Relaxed surfaces of La2O (P4/mmm)

Miller indices refer to the conventional cell with roughly a = 3.7 Å, c = 5.1 Å. A slab's termination, or an adsorbate's site, needn't be the most stable one. Unless it was free, the lattice is the bulk crystal's, which may come from another functional.

A (001) slab (6 La and 3 O atoms), relaxed in r2SCAN with the first 3 atoms held:
9
Lattice="3.6744 0 0 0 3.6744 0 0 0 28.4585" pbc="T T F"
La 0 0 12.947
O 0 0 15.511
La 1.837 1.837 15.511
La 0 0 8.006
O 0 0 10.404
La 1.837 1.837 10.398
La 0 0 18.081
O 0 0 20.798
La 1.837 1.837 20.772

A (110) slab (12 La and 6 O atoms), relaxed in r2SCAN:
18
Lattice="5.1274 0 0 0 5.1964 0 0 0 28.6309" pbc="T T F"
La 0 0 7.702
O 2.564 0 7.8
La 2.564 2.598 7.984
La 2.564 0 10.436
La 0 2.598 10.441
O 2.564 2.598 10.379
La 0 0 12.945
La 2.564 2.598 12.993
O 2.564 0 13.074
La 2.564 0 15.638
O 2.564 2.598 15.557
La 0 2.598 15.686
La 0 0 18.19
La 2.564 2.598 18.195
O 2.564 0 18.251
La 2.564 0 20.647
O 2.564 2.598 20.831
La 0 2.598 20.929

A (103) slab (20 La and 10 O atoms), relaxed in r2SCAN with the first 15 atoms held:
30
Lattice="3.6744 0 0 0 12.1573 0 0 0 31.9117" pbc="T T F"
La 0 2.162 12.469
La 1.837 8.241 12.469
O 0 6.575 13.244
La 1.837 4.91 14.019
La 0 10.988 14.019
O 0 3.244 14.794
La 1.837 1.578 15.568
La 0 7.657 15.568
O 0 12.069 16.343
La 0 4.325 17.118
La 1.837 10.404 17.118
O 0 8.738 17.893
La 0 0.993 18.668
La 1.837 7.072 18.668
O 0 5.406 19.443
La 0 0.005 7.938
La 1.837 2.546 9.298
La 0 8.828 9.505
O 0 1.035 10.11
La 1.837 11.523 10.891
La 0 5.56 11.03
O 0 9.889 11.681
La 1.837 3.77 20.143
La 0 9.829 20.24
O 0 1.978 21.009
La 0 6.461 21.716
La 1.837 0.795 22.014
O 0 11.405 22.725
O 0 8.438 22.951
La 1.837 9.733 23.381

A (201) slab (18 La and 9 O atoms), relaxed in r2SCAN with the first 13 atoms held:
27
Lattice="3.6744 0 0 0 10.8932 0 0 0 31.2057" pbc="T T F"
La 0 3.587 12.144
La 1.837 0.554 13.009
O 0 6.001 13.009
La 0 8.414 13.873
La 1.837 5.381 14.738
O 0 10.828 14.738
La 0 2.348 15.603
O 0 4.762 16.468
La 1.837 10.208 16.468
La 0 7.175 17.332
La 1.837 4.142 18.197
O 0 9.588 18.197
La 0 1.109 19.062
La 0 5.379 8.517
O 0 3.154 8.88
La 1.837 1.914 9.549
O 0 7.29 9.783
La 0 9.607 10.181
O 0 1.07 11.128
La 1.837 6.662 11.404
La 1.837 9.042 19.91
O 0 3.508 19.979
La 0 6.008 20.613
La 1.837 3.19 21.588
O 0 8.34 21.664
La 0 10.528 22.719
La 1.837 7.545 23.126
